Relaxed point defects in TiCuGaGe (Pmmm)

Each is one defect in a periodic cell, named by the atoms that it adds and removes. Nearby atoms may have rearranged, and its site needn't be the most stable one. Unless it was free, the lattice is the bulk crystal's, which may come from another functional.

One interstitial H atom (Cu8Ga8Ge8HTi8), relaxed in r2SCAN with the lattice free:
33
Lattice="7.9968 -0.0003 -0.0001 -19.9919 -0.0054 7.438 19.9919 -7.8061 0.0056" pbc="T T T"
Ti 19.953 -7.797 0.041
Ti 23.973 -7.797 0.041
Ti 11.964 -3.901 0.04
Ti 15.967 -3.901 0.04
Cu 5.969 -1.955 0.038
Cu 9.967 -1.942 0.013
Cu 21.963 -5.892 0.114
Ga 9.968 -3.961 1.787
Ga 17.964 -7.804 1.891
Ga 21.963 -7.763 1.878
Ge 11.991 -5.836 1.915
Ge 15.941 -5.837 1.915
Ga 5.969 -3.872 1.948
Ge -0.034 -1.934 1.889
Ge 3.976 -1.935 1.888
Cu 9.968 -5.917 3.745
Cu 1.971 -1.715 3.67
Ti 11.951 -7.783 3.76
Ti 15.982 -7.783 3.76
Cu 5.969 -5.794 3.759
Ti 0.097 -3.848 3.773
Ti 3.845 -3.848 3.772
Cu -2.027 -1.962 3.758
H 1.97 -3.328 4.057
Ga 9.968 -7.794 5.633
Ge -0.071 -5.847 5.61
Ge 4.012 -5.847 5.61
Ga -2.028 -3.884 5.578
Ge -8.06 -1.93 5.634
Ge -3.992 -1.93 5.633
Ga -14.023 -0.004 5.616
Ga 1.971 -4.039 5.801
Cu -2.028 -5.872 7.435
